Relaxed surfaces of Ho3Sr2Ir4Ge10 (P4/mbm)

Miller indices refer to the conventional cell with roughly a = 13.1 Å, c = 4.4 Å. A slab's termination, or an adsorbate's site, needn't be the most stable one. Unless it was free, the lattice is the bulk crystal's, which may come from another functional.

A (001) slab (60 Ge, 18 Ho, 24 Ir and 12 Sr atoms), relaxed in r2SCAN with the first 38 atoms held:
114
Lattice="13.058 0 0 0 13.058 0 0 0 26.4294" pbc="T T F"
Ho 0 0 12.112
Ir 9.938 0.334 12.112
Ge 7.474 0.945 12.112
Ge 2.645 2.105 12.112
Ge 10.953 2.645 12.112
Ir 0.334 3.12 12.112
Ir 6.863 3.409 12.112
Ge 4.424 3.884 12.112
Ge 9.174 4.424 12.112
Ge 0.945 5.584 12.112
Ir 3.409 6.195 12.112
Ho 6.529 6.529 12.112
Ir 9.649 6.863 12.112
Ge 12.113 7.474 12.112
Ge 3.884 8.634 12.112
Ge 8.634 9.174 12.112
Ir 6.195 9.649 12.112
Ir 12.724 9.938 12.112
Ge 2.105 10.413 12.112
Ge 10.413 10.953 12.112
Ge 5.584 12.113 12.112
Ir 3.12 12.724 12.112
Ge 11.047 0.134 14.318
Sr 5.061 1.468 14.318
Ge 0.134 2.011 14.318
Ho 8.814 2.285 14.318
Ho 2.285 4.244 14.318
Ge 6.663 4.518 14.318
Sr 11.59 5.061 14.318
Ge 4.518 6.395 14.318
Ge 8.54 6.663 14.318
Sr 1.468 7.997 14.318
Ge 6.395 8.54 14.318
Ho 10.773 8.814 14.318
Ho 4.244 10.773 14.318
Ge 12.924 11.047 14.318
Sr 7.997 11.59 14.318
Ge 2.011 12.924 14.318
Ge 7.985 1.456 7.131
Ge 1.456 5.073 7.131
Ge 11.602 7.985 7.131
Ge 5.073 11.602 7.131
Ge 2.581 1.963 7.547
Ge 11.095 2.581 7.547
Ge 4.566 3.948 7.547
Ge 9.11 4.566 7.547
Ge 3.948 8.492 7.547
Ge 8.492 9.11 7.547
Ge 1.963 10.477 7.547
Ge 10.477 11.095 7.547
Ho 0 0 7.766
Ir 10.001 0.42 7.817
Ir 0.42 3.057 7.817
Ir 6.949 3.472 7.817
Ir 3.472 6.109 7.817
Ho 6.529 6.529 7.766
Ir 9.586 6.949 7.817
Ir 6.109 9.586 7.817
Ir 12.638 10.001 7.817
Ir 3.057 12.638 7.817
Sr 5.068 1.461 9.749
Sr 11.597 5.068 9.749
Sr 1.461 7.99 9.749
Sr 7.99 11.597 9.749
Ho 8.846 2.317 9.861
Ho 2.317 4.212 9.861
Ho 10.741 8.846 9.861
Ho 4.212 10.741 9.861
Ge 11.067 0.109 9.967
Ge 0.109 1.991 9.967
Ge 6.638 4.538 9.967
Ge 4.538 6.42 9.967
Ge 8.52 6.638 9.967
Ge 6.42 8.52 9.967
Ge 12.949 11.067 9.967
Ge 1.991 12.949 9.967
Ho 0 0 16.446
Ho 6.529 6.529 16.446
Ir 9.947 0.352 16.543
Ge 7.456 0.927 16.516
Ge 2.646 2.081 16.507
Ge 10.977 2.646 16.507
Ir 0.352 3.111 16.543
Ir 6.881 3.418 16.543
Ge 4.448 3.883 16.507
Ge 9.175 4.448 16.507
Ge 0.927 5.602 16.516
Ir 3.418 6.177 16.543
Ir 9.64 6.881 16.543
Ge 12.131 7.456 16.516
Ge 3.883 8.61 16.507
Ge 8.61 9.175 16.507
Ir 6.177 9.64 16.543
Ir 12.706 9.947 16.543
Ge 2.081 10.412 16.507
Ge 10.412 10.977 16.507
Ge 5.602 12.131 16.516
Ir 3.111 12.706 16.543
Ho 8.821 2.292 18.544
Ho 2.292 4.237 18.544
Ho 10.766 8.821 18.544
Ho 4.237 10.766 18.544
Sr 5.036 1.493 18.638
Sr 11.565 5.036 18.638
Sr 1.493 8.022 18.638
Sr 8.022 11.565 18.638
Ge 11.149 0.23 18.789
Ge 0.23 1.909 18.789
Ge 6.759 4.62 18.789
Ge 4.62 6.299 18.789
Ge 8.438 6.759 18.789
Ge 6.299 8.438 18.789
Ge 12.828 11.149 18.789
Ge 1.909 12.828 18.789

A (321) slab (80 Ge, 24 Ho, 32 Ir and 16 Sr atoms), relaxed in r2SCAN with the first 61 atoms held:
152
Lattice="15.7596 0 0 -7.4102 17.0521 0 0 0 26.5483" pbc="T T F"
Ge 9.545 13.971 11.249
Ge 8.781 8.849 11.399
Sr 10.801 2.531 11.535
Ho 6.537 14.652 11.5
Ge 4.192 16.371 11.464
Ir 5.525 1.081 11.574
Ge -1.217 10.468 11.648
Ge 8.071 11.968 11.63
Ge 10.094 5.785 11.654
Ge 7.003 6.64 11.686
Sr -4.452 11.175 11.676
Ho 5.879 9.404 11.85
Sr 0.451 7.632 12.024
Ge 4.756 12.167 12.014
Ge 1.665 13.022 12.046
Ir 13.644 0.674 12.127
Ge 3.688 6.839 12.07
Ge -2.784 8.339 12.053
Ge 7.566 2.436 12.237
Ho 5.221 4.155 12.2
Sr 0.958 16.276 12.165
Ge 2.978 9.958 12.301
Ge 2.214 4.836 12.452
Ge 3.371 1.704 12.626
Ir -4.194 14.485 12.6
Ho -1.342 13.151 12.76
Ir 3.686 14.263 12.786
Ge -2.279 16.094 12.938
Ir 0.824 10.887 13.097
Ho 0.47 2.053 13.25
Ge -5.594 16.438 13.201
Ge -0.877 4.72 13.299
Ir 8.464 10.271 13.402
Ge 11.568 5.064 13.561
Ir 5.603 6.894 13.713
Ho 10.631 8.007 13.74
Ge 13.328 2.401 13.873
Ir -2.277 6.673 13.9
Ge 7.075 16.322 14.048
Ge 6.311 11.2 14.198
Ge 9.133 1.669 14.263
Sr 8.331 4.881 14.335
Ho 4.067 17.003 14.299
Ir 3.054 3.432 14.373
Ge -3.687 12.819 14.447
Ge 5.601 14.319 14.43
Ge 7.624 8.136 14.454
Ge 4.533 8.991 14.486
Sr 8.837 13.526 14.475
Ho 3.409 11.754 14.649
Sr -2.019 9.983 14.824
Ge 2.285 14.518 14.813
Ge -0.805 15.373 14.845
Ir 11.174 3.025 14.926
Ge 1.218 9.19 14.869
Ge 10.506 10.69 14.852
Sr 5.898 1.575 14.964
Ge 5.096 4.787 15.036
Ho 2.751 6.506 15
Ge 0.508 12.308 15.101
Ge -0.256 7.187 15.251
Ge -3.477 16.975 7.711
Ir -2.29 5.59 8.197
Ge 0.671 0.467 8.274
Ho -0.187 3.327 8.346
Ge -4.809 14.772 8.329
Ir 2.639 1.86 8.454
Ir 10.475 2.114 8.527
Ge -3.636 12.351 8.486
Ge 12.503 3.406 8.56
Ge 11.202 6.301 8.62
Sr 13.269 0.166 8.712
Ho 9.048 12.39 8.675
Sr -2.202 8.947 8.783
Ge 6.679 13.987 8.76
Ge 9.615 4.304 8.999
Ge 1.236 8.123 8.982
Sr 2.986 5.32 9.1
Ge 10.077 9.762 9.146
Ge -0.146 6.086 9.2
Ho 8.308 7.037 9.213
Ge 7.401 9.838 9.193
Ir 0.595 15.956 9.166
Ho 7.662 1.896 9.346
Ir 8.717 15.31 9.305
Ge 6.098 4.684 9.35
Sr 3.414 13.898 9.351
Ge 2.714 16.996 9.404
Ge 5.409 7.482 9.501
Ge 4.68 2.532 9.632
Ge 4.062 10.754 9.617
Ge -1.735 16.454 9.658
Ho 1.079 10.826 9.999
Ir 6.226 11.851 9.967
Ir -1.735 12.157 9.96
Ge 0.126 13.739 9.96
Ir 3.313 8.507 10.267
Ge -3.101 14.231 10.35
Ir 10.92 7.916 10.52
Ge 1.675 2.448 10.577
Ho -4.532 16.776 10.575
Ge 13.982 2.69 10.715
Ir 8.059 4.534 10.917
Ho 13.142 5.611 10.895
Ge -0.009 0.088 11.008
Ir 0.201 4.338 11.101
Ir -6.659 16.819 15.387
Ge 0.94 4.031 15.497
Ho -3.841 15.548 15.613
Ir 1.221 16.623 15.59
Ge 2.68 1.44 15.813
Ge 14.999 1.635 15.932
Ho 13.788 4.401 16.004
Ir -1.628 13.225 15.98
Ge 12.51 7.087 16.085
Ir 5.97 12.664 16.235
Ge 9.067 7.551 16.536
Ir 3.069 9.316 16.526
Ho 8.199 10.396 16.501
Ir 11.038 9.012 16.637
Ge 10.904 4.52 16.763
Ge 11.991 1.597 16.903
Ge 5.22 10.42 16.89
Ge 3.879 13.701 16.988
Sr 5.85 7.256 17.144
Ho 8.952 2.101 17.197
Ge 6.657 4.166 17.215
Ir 0.552 5.864 17.212
Ge 3.186 16.481 17.159
Ge 1.881 11.327 17.307
Ho 0.975 14.127 17.281
Ge -6.344 15.117 17.298
Ir 8.758 5.361 17.378
Ge -0.818 11.39 17.383
Sr 6.302 15.866 17.403
Ge 8.047 13.076 17.53
Ge -0.417 16.816 17.476
Ge 2.629 7.159 17.733
Sr -4.289 12.245 17.711
Sr 3.443 3.95 17.786
Ho 0.288 8.79 17.829
Ge -1.937 14.816 17.891
Ge 4.163 0.673 17.96
Ir 6.191 1.978 17.989
Ge -2.689 9.044 17.991
Ir 14.048 2.293 18.052
Ho 1.063 0.812 18.172
Ge 0.256 3.677 18.248
Ge -1.641 6.47 18.215
Ir -4.2 15.547 18.322
Ho 11.168 6.556 18.551
Ge 12.662 4.091 18.942

A (100) slab (40 Ge, 12 Ho, 16 Ir and 8 Sr atoms), relaxed in r2SCAN:
76
Lattice="4.4118 0 0 0 26.116 0 0 0 28.458" pbc="T T F"
Ge 2.206 21.941 7.53
Ge 2.206 8.631 8.03
Ho 0 19.858 8.05
Ir 0 9.772 8.171
Ir 0 22.659 8.227
Ge 0 12.138 8.696
Ge 0 25.099 8.721
Sr 2.206 1.446 9.052
Sr 2.206 14.602 9.128
Ge 0 3.811 9.706
Ge 2.206 6.691 9.681
Ge 0 17.007 9.684
Ge 2.206 19.133 9.74
Ho 2.206 10.833 10.042
Ho 2.206 23.808 9.992
Ge 0 8.557 10.266
Ge 0 21.688 10.476
Ir 0 6.111 10.73
Ir 0 19.295 10.918
Ir 0 12.776 11.096
Ir 0 25.778 11.124
Ge 0 2.121 11.548
Ge 0 15.243 11.559
Ho 2.206 4.286 11.723
Ho 2.206 17.248 12.014
Ge 0 10.41 12.073
Ge 2.206 12.999 12.204
Ge 0 23.483 12.153
Ge 2.206 26.031 12.186
Sr 2.206 8.029 12.708
Sr 2.206 21.037 12.836
Ge 0 5.568 13.188
Ge 0 18.649 13.374
Ir 0 3.125 13.889
Ir 0 16.167 13.937
Ge 2.206 2.043 13.98
Ho 0 0 14.229
Ho 0 13.058 14.229
Ge 2.206 15.072 14.18
Ge 2.206 11.044 14.278
Ir 0 9.949 14.521
Ge 2.206 24.073 14.478
Ir 0 22.991 14.569
Ge 0 7.467 15.084
Ge 0 20.548 15.27
Sr 2.206 5.079 15.622
Sr 2.206 18.087 15.75
Ge 2.206 0.084 16.272
Ge 0 2.633 16.305
Ge 2.206 13.117 16.254
Ho 2.206 8.868 16.444
Ge 0 15.706 16.385
Ho 2.206 21.83 16.735
Ge 0 10.873 16.899
Ge 0 23.995 16.91
Ir 0 0.338 17.334
Ir 0 13.34 17.362
Ir 0 6.821 17.54
Ir 0 20.005 17.728
Ge 0 4.428 17.982
Ge 0 17.559 18.192
Ho 2.206 15.283 18.416
Ho 2.206 2.308 18.466
Ge 2.206 6.983 18.718
Ge 0 9.109 18.774
Ge 2.206 19.425 18.777
Ge 0 22.305 18.752
Sr 2.206 11.514 19.33
Sr 2.206 24.67 19.406
Ge 0 1.017 19.737
Ge 0 13.978 19.762
Ir 0 3.457 20.231
Ir 0 16.344 20.287
Ho 0 6.258 20.408
Ge 2.206 17.485 20.428
Ge 2.206 4.175 20.928

A (210) slab (40 Ge, 12 Ho, 16 Ir and 8 Sr atoms), relaxed in r2SCAN with the first 35 atoms held:
76
Lattice="4.4118 0 0 0 29.1986 0 0 0 29.2015" pbc="T T F"
Ir 0 21.665 11.96
Ge 0 1.268 12.104
Ge 0 5.14 12.068
Ge 2.206 12.74 12.46
Ho 2.206 3.065 12.703
Ir 0 11.66 12.778
Ge 2.206 22.339 12.862
Ir 0 26 12.907
Ge 0 17.665 13.105
Ge 0 9.182 13.333
Ge 2.206 15.379 13.54
Ge 2.206 25.098 13.581
Sr 2.206 28.542 13.651
Sr 2.206 6.79 13.944
Ge 0 20.052 13.901
Ge 0 4.344 14.455
Ir 0 1.823 14.581
Ir 0 15.696 14.62
Ho 0 23.359 14.601
Ge 0 13.175 14.747
Sr 2.206 10.73 15.257
Ge 0 26.666 15.301
Sr 2.206 18.176 15.551
Ge 2.206 21.62 15.62
Ge 2.206 2.14 15.662
Ge 0 8.337 15.869
Ge 0 29.053 16.097
Ir 0 20.718 16.294
Ge 2.206 24.378 16.34
Ir 0 5.859 16.424
Ho 2.206 14.454 16.499
Ge 2.206 4.779 16.741
Ge 0 12.38 17.133
Ge 0 16.251 17.098
Ir 0 25.052 17.242
Ge 2.206 27.327 7.932
Ir 0 27.226 8.844
Ge 0 24.754 8.861
Sr 2.206 22.347 9.324
Sr 2.206 0.852 9.562
Ge 0 9.537 9.831
Ge 2.206 4.18 9.933
Ge 0 19.996 10.095
Ge 0 11.922 10.197
Ir 0 3.174 10.559
Ge 2.206 6.665 10.654
Ge 2.206 16.535 10.709
Ir 0 17.614 10.706
Ho 2.206 26.057 10.678
Ge 0 27.934 11.214
Ge 0 24.044 11.254
Ir 0 7.608 11.386
Ho 2.206 9.851 11.558
Ho 0 14.668 11.673
Ho 2.206 19.404 11.814
Ho 2.206 27.329 17.39
Ho 0 2.856 17.486
Ir 0 10.05 17.639
Ho 2.206 7.593 17.737
Ge 0 22.678 17.945
Ge 0 18.797 17.98
Ge 2.206 1.012 18.494
Ho 2.206 20.662 18.519
Ir 0 29.115 18.493
Ir 0 14.233 18.687
Ge 2.206 10.337 18.779
Ge 0 6.06 19.076
Ge 0 26.73 19.103
Ge 2.206 13.584 19.556
Sr 2.206 16.786 19.566
Ge 0 8.5 19.815
Sr 2.206 24.384 19.874
Ho 0 11.619 20.093
Ge 0 21.993 20.338
Ir 0 19.526 20.373
Ge 2.206 19.443 21.281

A (100) slab (20 Ge, 6 Ho, 8 Ir and 4 Sr atoms), relaxed in r2SCAN with the first 15 atoms held:
38
Lattice="4.4118 0 0 0 13.058 0 0 0 28.3238" pbc="T T F"
Ho 2.206 4.244 11.944
Ge 0 10.413 12.124
Ge 2.206 12.924 12.218
Sr 2.206 7.997 12.761
Ge 0 5.584 13.284
Ir 0 3.12 13.895
Ge 2.206 2.011 14.095
Ho 0 0 14.229
Ge 2.206 11.047 14.363
Ir 0 9.938 14.563
Ge 0 7.474 15.174
Sr 2.206 5.061 15.697
Ge 2.206 0.134 16.24
Ge 0 2.645 16.334
Ho 2.206 8.814 16.514
Ge 2.206 8.954 7.489
Ho 0 6.851 7.986
Ir 0 9.663 8.192
Ge 0 12.096 8.705
Sr 2.206 1.509 9.128
Ge 0 3.936 9.644
Ge 2.206 6.075 9.643
Ho 2.206 10.788 9.971
Ge 0 8.649 10.418
Ir 0 6.254 10.836
Ir 0 12.752 11.124
Ge 0 2.179 11.534
Ge 0 10.929 16.892
Ir 0 0.314 17.346
Ir 0 6.962 17.639
Ge 0 4.524 18.134
Ho 2.206 2.284 18.405
Ge 2.206 6.425 18.683
Ge 0 9.216 18.69
Sr 2.206 11.572 19.363
Ge 0 0.967 19.734
Ir 0 3.344 20.248
Ge 2.206 4.515 20.38

A (321) slab (80 Ge, 24 Ho, 32 Ir and 16 Sr atoms), relaxed in r2SCAN with the first 62 atoms held:
152
Lattice="15.7596 0 0 -7.4102 17.0521 0 0 0 26.4933" pbc="T T F"
Ge 13.328 2.401 11.172
Ir -2.277 6.673 11.198
Ge 7.075 16.322 11.346
Ge 6.311 11.2 11.497
Ge 9.133 1.669 11.561
Sr 8.331 4.881 11.633
Ho 4.067 17.003 11.597
Ir 3.054 3.432 11.671
Ge -3.687 12.819 11.745
Ge 5.601 14.319 11.728
Ge 7.624 8.136 11.752
Ge 4.533 8.991 11.784
Sr 8.837 13.526 11.773
Ho 3.409 11.754 11.948
Sr -2.019 9.983 12.122
Ge 2.285 14.518 12.111
Ge -0.805 15.373 12.143
Ir 11.174 3.025 12.224
Ge 1.218 9.19 12.168
Ge 10.506 10.69 12.15
Sr 5.898 1.575 12.262
Ge 5.096 4.787 12.334
Ho 2.751 6.506 12.298
Ge 0.508 12.308 12.399
Ge -0.256 7.187 12.549
Ge 0.901 4.055 12.724
Ir -6.664 16.836 12.697
Ho -3.812 15.502 12.857
Ir 1.216 16.614 12.884
Ge 2.661 1.393 13.036
Ir -1.646 13.237 13.195
Ge -0.654 1.737 13.299
Ho 13.759 4.404 13.347
Ge 12.413 7.071 13.396
Ir 5.994 12.622 13.5
Ge 9.098 7.414 13.659
Ir 3.133 9.245 13.811
Ho 8.161 10.358 13.837
Ge 10.858 4.752 13.971
Ir 11.013 9.023 13.997
Ge 12.015 1.621 14.146
Ge 3.841 13.551 14.296
Ho 9.007 2.301 14.397
Ge 6.663 4.02 14.36
Sr 5.861 7.232 14.432
Ir 0.584 5.782 14.47
Ge -6.157 15.169 14.544
Ge 3.131 16.67 14.527
Ge 5.154 10.487 14.551
Ge 2.063 11.341 14.583
Sr 6.367 15.876 14.573
Ho 0.939 14.105 14.747
Ge 4.135 0.671 14.943
Sr -4.489 12.334 14.921
Ge 8.036 13.041 14.949
Ge -0.185 16.869 14.911
Ir 8.704 5.376 15.023
Ge -1.252 11.541 14.967
Sr 3.428 3.926 15.062
Ge 2.626 7.138 15.133
Ho 0.281 8.857 15.097
Ge -1.962 14.659 15.198
Ge 1.505 2.442 7.617
Ho -4.585 16.946 7.954
Ge -2.081 15.431 8.132
Ge 0.012 0.113 8.32
Ir 11.027 7.973 8.276
Ge 13.941 2.815 8.378
Ho 13.133 5.677 8.426
Ir 0.142 4.213 8.558
Ge 10.043 5.806 8.629
Ir 8.026 4.476 8.654
Ge 8.764 8.725 8.673
Ge 9.455 14.335 8.67
Sr 10.749 2.511 8.827
Ho 6.552 14.75 8.777
Sr -4.605 11.276 8.877
Ge 4.18 16.353 8.868
Ir 5.438 1.031 9.072
Ge 7.268 6.711 9.146
Ge -1.213 10.457 9.083
Sr 0.509 7.636 9.201
Ge 7.682 12.137 9.212
Ge 7.494 2.251 9.3
Ge -2.593 8.42 9.316
Ho 5.86 9.394 9.314
Ge 4.972 12.2 9.285
Ir 13.639 0.625 9.407
Ho 5.282 4.371 9.385
Sr 0.909 16.208 9.408
Ge 3.628 7.048 9.455
Ge 2.935 9.778 9.613
Ge 3.339 1.983 9.739
Ge 2.247 4.853 9.667
Ge 1.603 13.092 9.73
Ir -4.179 14.513 9.859
Ho -1.369 13.221 10.014
Ir 3.764 14.198 10.068
Ir 0.857 10.841 10.368
Ge -2.441 16.192 10.441
Ge -5.76 16.371 10.486
Ho 0.469 2.055 10.591
Ir 8.449 10.276 10.626
Ge -0.8 4.796 10.686
Ge 11.532 5.023 10.791
Ir 5.601 6.89 11.007
Ho 10.662 7.964 10.982
Ge -2.743 9.574 15.358
Ir 14.037 2.1 15.495
Ge -1.537 6.394 15.542
Ho 1.085 0.854 15.696
Ir 6.163 1.927 15.686
Ge 0.226 3.799 15.927
Ge 12.582 3.992 15.932
Ho 11.323 6.698 16.137
Ir -4.107 15.579 16.077
Ge 9.813 9.277 16.215
Ir 3.516 15.01 16.325
Ir 8.592 11.384 16.65
Ir 0.618 11.669 16.618
Ho 5.729 12.71 16.593
Ge 8.353 7.15 16.696
Ge 6.67 9.837 16.66
Ge 2.771 12.764 16.98
Ge 9.516 3.981 17.109
Ge 1.415 16.042 17.069
Ge 8.144 1.735 17.204
Ho 6.584 4.588 17.244
Ge 4.068 6.503 17.186
Sr 3.382 9.629 17.247
Ir -1.879 8.158 17.29
Ge 14.375 0.384 17.396
Ir 6.146 7.611 17.423
Ge -0.535 13.721 17.385
Ho -1.503 16.467 17.37
Sr 11.246 1.124 17.471
Ge -3.413 13.725 17.509
Ge 4.629 2.16 17.615
Ge 5.59 15.39 17.623
Ge -4.004 9.254 17.821
Ge 0.165 9.515 17.846
Sr 8.977 14.629 17.833
Sr 0.946 6.313 17.902
Ge 3.02 0.162 17.959
Ir 11.722 4.484 18.045
Ho -2.063 11.294 17.952
Ge 1.719 3.07 18.069
Ir 3.756 4.335 18.079
Ge 10.584 11.584 18.058
Ho 14.353 3.146 18.256
Ir 0.763 0.887 18.394
Ge -2.258 6.051 18.438

A (111) slab (60 Ge, 18 Ho, 24 Ir and 12 Sr atoms), relaxed in r2SCAN with the first 49 atoms held:
114
Lattice="13.7831 0 0 1.4121 13.7106 0 0 0 27.8949" pbc="T T F"
Ge 2.779 1.994 11.681
Ge 5.352 6.873 11.711
Ho 3.315 9.209 11.736
Ge 9.865 9.415 11.681
Ge 1.199 11.475 11.711
Ge 7.081 12.607 11.715
Ge 7.385 4.876 11.792
Ge 13.204 13.702 11.792
Ir 1.818 4.294 12.076
Ir 12.055 8.224 12.076
Sr 10.274 3.052 12.233
Ir 5.089 1.303 12.279
Ir 9.416 11.784 12.279
Ge 2.268 6.57 12.964
Ge 14.365 8.438 12.964
Ho 13.83 1.908 13.129
Ho 4.773 4.307 13.129
Ho 9.5 6.706 13.129
Sr 6.871 9.621 13.129
Ho 12.371 11.162 13.129
Sr 4.088 12.704 13.129
Ge 8.964 0.176 13.293
Ge 7.279 2.044 13.293
Sr 13.056 5.562 14.024
Ir 4.457 7.311 13.978
Ir 1.543 10.54 13.978
Ir 11.275 0.39 14.181
Ir 7.729 4.32 14.181
Ge 4.194 1.741 14.547
Ge 2.162 3.738 14.465
Ge 11.538 8.623 14.465
Ge 3.878 9.717 14.543
Ge 9.76 10.849 14.547
Ho 7.644 13.115 14.522
Ge 6.768 6.62 14.577
Ge 14.877 12.909 14.577
Ge 11.854 2.677 15.119
Ge 10.063 4.662 15.119
Ge 1.367 0.719 15.661
Ge 3.94 5.598 15.691
Ho 1.903 7.935 15.716
Ge 8.453 8.141 15.661
Ge 13.57 10.201 15.691
Ge 5.669 11.333 15.695
Ge 5.973 3.601 15.773
Ge 11.792 12.428 15.773
Ir 0.406 3.02 16.057
Ir 10.643 6.95 16.057
Sr 8.862 1.778 16.214
Ge 7.828 0.845 7.512
Ge 4.421 3.473 7.754
Ge 11.505 10.897 7.754
Ir 3.425 5.544 8.348
Ir 13.464 9.695 8.348
Ir 6.555 2.583 8.461
Ir 10.839 13.112 8.461
Ge 3.893 7.881 8.882
Ge 2.052 9.92 8.882
Sr 4.118 0.342 9.142
Sr 8.36 10.917 9.142
Ge 10.598 1.435 9.163
Ge 8.699 3.54 9.163
Ho 6.25 5.636 9.228
Ho 13.844 12.495 9.228
Ho 1.565 3.317 9.268
Ho 11.057 8.073 9.268
Sr 0.773 6.916 9.945
Ir 5.897 8.594 10.114
Ir 2.967 11.84 10.114
Ge 5.258 10.962 10.206
Ge 1.112 0.531 10.273
Ir 12.721 1.691 10.286
Ir 9.171 5.626 10.286
Ge 8.239 7.908 10.273
Ho 7.69 0.721 10.53
Ge 5.609 3.055 10.639
Ge 3.608 5.121 10.639
Ge 13.062 9.92 10.639
Ge 11.212 12.122 10.639
Ge 13.246 3.996 11.077
Ge 11.518 5.912 11.077
Ir 3.689 0.017 16.272
Ir 7.992 10.523 16.272
Ho 3.387 3.066 16.923
Ho 10.994 9.91 16.923
Ge 0.807 5.265 16.99
Ge 12.918 7.119 16.99
Sr 5.481 8.334 17.147
Sr 2.666 11.454 17.147
Ho 12.439 0.664 17.162
Ho 8.121 5.45 17.162
Ge 5.848 0.772 17.299
Ge 8.964 12.594 17.299
Ir 2.974 6.015 17.975
Ir 13.886 9.197 17.975
Sr 11.608 4.255 18.094
Ir 6.292 3.009 18.206
Ge 5.315 5.287 18.17
Ge 13.402 11.601 18.17
Ir 11.235 12.806 18.206
Ge 0.921 2.386 18.443
Ge 10.066 7.527 18.443
Ge 2.552 8.521 18.41
Ho 6.281 11.885 18.362
Ge 2.821 0.549 18.593
Ge 8.432 9.605 18.593
Ge 10.309 1.401 18.961
Ge 8.635 3.256 18.961
Ge 2.434 4.173 19.599
Ho 14.467 6.836 19.55
Ge 11.998 8.849 19.599
Ge 4.378 2.4 19.655
Ge 10.434 10.965 19.655
Sr 7.501 0.55 20.112

A (310) slab (60 Ge, 18 Ho, 24 Ir and 12 Sr atoms), relaxed in r2SCAN:
114
Lattice="4.4118 0 0 0 41.293 0 0 0 30.3906" pbc="T T F"
Ge 2.206 39.646 8.019
Ir 0 38.586 8.449
Ge 0 3.632 8.698
Ge 2.206 21.206 9.015
Ge 2.206 0.671 9.081
Ge 0 5.856 9.498
Ge 0 36.463 9.616
Ge 0 18.558 9.66
Sr 2.206 16.134 9.831
Ir 0 1.507 9.937
Ir 0 21.01 9.903
Ge 0 40.328 10.126
Ge 0 13.723 10.342
Ho 2.206 3.677 10.502
Ge 2.206 10.238 10.49
Ho 2.206 38.092 10.548
Ir 0 11.293 10.693
Sr 2.206 34.236 10.713
Sr 2.206 23.647 11.039
Ho 0 8.293 11.232
Ho 0 28.804 11.223
Ge 2.206 26.808 11.474
Ho 2.206 19.663 11.617
Ge 0 32.092 11.944
Ir 0 5.175 11.989
Ho 2.206 12.928 11.982
Ge 0 17.603 11.962
Ir 0 36.547 12.102
Ge 0 2.648 12.15
Ge 2.206 6.267 12.152
Sr 2.206 0.216 12.334
Ir 0 26.127 12.273
Ir 0 15.163 12.389
Ge 0 21.452 12.36
Ge 0 39.079 12.388
Ge 2.206 30.028 12.61
Ge 2.206 8.72 13.149
Ge 0 11.045 13.096
Ge 0 34.319 13.233
Ge 2.206 36.632 13.235
Ge 2.206 15.76 13.31
Ge 0 23.892 13.515
Ir 0 19.346 13.841
Ir 0 30.239 13.765
Ge 0 6.429 14.118
Ge 0 13.318 14.108
Ge 0 27.8 14.092
Ho 2.206 32.528 14.208
Sr 2.206 3.847 14.335
Ir 0 8.929 14.317
Ge 2.206 18.355 14.385
Ho 2.206 25.607 14.401
Ge 0 1.428 14.476
Ir 0 40.212 14.616
Ge 2.206 39.099 14.711
Sr 2.206 21.782 14.811
Ho 0 16.517 15.195
Ho 0 37.164 15.195
Sr 2.206 11.252 15.58
Ge 2.206 35.228 15.68
Ir 0 34.115 15.775
Ge 0 31.606 15.914
Ho 2.206 7.427 15.99
Ge 2.206 14.679 16.005
Ir 0 24.105 16.073
Sr 2.206 29.188 16.056
Ho 2.206 0.507 16.182
Ge 0 5.234 16.299
Ge 0 19.717 16.283
Ge 0 26.606 16.273
Ir 0 13.688 16.55
Ir 0 2.796 16.626
Ge 0 9.142 16.876
Ge 2.206 17.274 17.081
Ge 2.206 24.315 17.242
Ge 2.206 37.695 17.156
Ge 0 40.008 17.158
Ge 0 21.989 17.295
Ge 2.206 3.006 17.781
Ge 0 11.583 18.03
Ir 0 17.872 18.001
Ge 0 35.249 18.003
Ir 0 6.907 18.118
Sr 2.206 32.818 18.057
Ge 2.206 26.767 18.238
Ge 0 30.386 18.24
Ir 0 37.781 18.289
Ge 0 0.942 18.447
Ge 0 15.432 18.429
Ho 2.206 20.107 18.409
Ir 0 27.859 18.401
Ho 2.206 13.371 18.774
Ge 2.206 6.226 18.917
Ho 0 4.23 19.167
Ho 0 24.742 19.159
Sr 2.206 9.388 19.352
Ir 0 21.741 19.698
Sr 2.206 40.092 19.677
Ho 2.206 36.235 19.842
Ge 2.206 22.796 19.9
Ho 2.206 29.358 19.889
Ge 0 19.312 20.048
Ge 0 33.999 20.264
Ir 0 12.025 20.488
Ir 0 31.527 20.454
Sr 2.206 16.901 20.559
Ge 0 14.477 20.731
Ge 0 37.864 20.774
Ge 0 27.178 20.892
Ge 2.206 32.363 21.31
Ge 2.206 11.828 21.375
Ge 0 29.403 21.693
Ir 0 35.741 21.941
Ge 2.206 34.681 22.371
